Relaxed crystal structures

MgAl2S4 (R-3m), relaxed in r2SCAN+rVV10:
{"group": "R-3m", "cell": {"a": 3.685, "c": 36.637}, "sites": [["Mg", "3a", 0, 0, 0], ["Al", "6c", 0, 0, 0.2369], ["S", "6c", 0, 0, 0.2957], ["S", "6c", 0, 0, 0.1224]]}

ZnAl2S4 (R-3m), relaxed in r2SCAN+rVV10:
{"group": "R-3m", "cell": {"a": 3.653, "c": 36.367}, "sites": [["Zn", "3a", 0, 0, 0], ["Al", "6c", 0, 0, 0.2379], ["S", "6c", 0, 0, 0.2973], ["S", "6c", 0, 0, 0.1221]]}

GaAl2AsSe3 (Cm), relaxed in r2SCAN+rVV10:
{"group": "Cm", "cell": {"a": 12.997, "b": 3.873, "c": 6.807, "beta": 99.25}, "sites": [["Ga", "2a", 0, 0, 0], ["Al", "2a", 0.2301, 0, 0.7749], ["Al", "2a", 0.4933, 0, 0.5066], ["As", "2a", 0.4219, 0, 0.8168], ["Se", "2a", 0.1816, 0, 0.0867], ["Se", "2a", 0.6807, 0, 0.5561], ["Se", "2a", 0.924, 0, 0.3149]]}

Al3AsSe3 (Amm2), relaxed in r2SCAN+rVV10:
{"group": "Amm2", "cell": {"a": 3.876, "b": 7.776, "c": 11.175}, "sites": [["Al", "2b", 0.5, 0, 0], ["Al", "4d", 0, 0.2307, 0.2513], ["As", "2a", 0, 0, 0.869], ["Se", "4e", 0.5, 0.2614, 0.1172], ["Se", "2a", 0, 0, 0.3817]]}

Al3AsSe2S (Amm2), relaxed in r2SCAN+rVV10:
{"group": "Amm2", "cell": {"a": 3.861, "b": 7.658, "c": 11.16}, "sites": [["Al", "2b", 0.5, 0, 0], ["Al", "4d", 0, 0.2275, 0.2512], ["As", "2a", 0, 0, 0.8693], ["Se", "4e", 0.5, 0.2641, 0.1172], ["S", "2a", 0, 0, 0.3695]]}

ZnAl2Se4 (Pmm2), relaxed in r2SCAN:
{"group": "Pmm2", "cell": {"a": 3.864, "b": 7.743, "c": 5.702}, "sites": [["Zn", "1c", 0.5, 0, 0], ["Al", "2g", 0, 0.2672, 0.48], ["Se", "1a", 0, 0, 0.7237], ["Se", "2h", 0.5, 0.2638, 0.2248], ["Se", "1b", 0, 0.5, 0.7374]]}

Al3AsSeS2 (Pm), relaxed in r2SCAN:
{"group": "Pm", "cell": {"a": 6.664, "b": 3.785, "c": 6.335, "beta": 89.58}, "sites": [["Al", "1a", 0.984, 0, 0.016], ["Al", "1b", 0.498, 0.5, -0.0026], ["Al", "1a", 0.3086, 0, 0.4628], ["As", "1a", 0.3213, 0, 0.8538], ["S", "1b", 0.8226, 0.5, 0.8784], ["S", "1b", 0.4908, 0.5, 0.3596], ["Se", "1a", 0.9727, 0, 0.3809]]}

GaAl2AsS3 (Cm), relaxed in r2SCAN+rVV10:
{"group": "Cm", "cell": {"a": 12.693, "b": 3.757, "c": 6.598, "beta": 99.86}, "sites": [["Ga", "2a", 0, 0, 0], ["Al", "2a", 0.2213, 0, 0.7704], ["Al", "2a", 0.4905, 0, 0.4942], ["As", "2a", 0.4162, 0, 0.8089], ["S", "2a", 0.1767, 0, 0.075], ["S", "2a", 0.672, 0, 0.5643], ["S", "2a", 0.9306, 0, 0.3109]]}

Al3AsS3 (Pmm2), relaxed in r2SCAN:
{"group": "Pmm2", "cell": {"a": 3.787, "b": 7.593, "c": 5.466}, "sites": [["Al", "1c", 0.5, 0, 0], ["Al", "2g", 0, 0.2659, 0.4755], ["As", "1a", 0, 0, 0.7306], ["S", "2h", 0.5, 0.2525, 0.2268], ["S", "1b", 0, 0.5, 0.7065]]}

GaAl2AsS3 (Pmm2), relaxed in r2SCAN+rVV10:
{"group": "Pmm2", "cell": {"a": 3.772, "b": 7.585, "c": 5.403}, "sites": [["Ga", "1c", 0.5, 0, 0], ["Al", "2g", 0, 0.2692, 0.4804], ["As", "1a", 0, 0, 0.7311], ["S", "2h", 0.5, 0.257, 0.2306], ["S", "1b", 0, 0.5, 0.7209]]}

GaAl2AsSe3 (Pmm2), relaxed in r2SCAN+rVV10:
{"group": "Pmm2", "cell": {"a": 3.888, "b": 7.793, "c": 5.594}, "sites": [["Ga", "1c", 0.5, 0, 0], ["Al", "2g", 0, 0.2628, 0.4997], ["As", "1a", 0, 0, 0.7433], ["Se", "2h", 0.5, 0.2634, 0.2338], ["Se", "1b", 0, 0.5, 0.7501]]}

ZnAl2S4 (R-3m), relaxed in r2SCAN:
{"group": "R-3m", "cell": {"a": 3.665, "c": 37.174}, "sites": [["Zn", "3a", 0, 0, 0], ["Al", "6c", 0, 0, 0.2398], ["S", "6c", 0, 0, 0.298], ["S", "6c", 0, 0, 0.1195]]}

HgAl2Se4 (I-4), relaxed in r2SCAN+rVV10:
{"group": "I-4", "cell": {"a": 5.763, "c": 10.757}, "sites": [["Hg", "2a", 0, 0, 0], ["Al", "2b", 0, 0, 0.5], ["Al", "2c", 0, 0.5, 0.25], ["Se", "8g", 0.2749, 0.2656, 0.139]]}
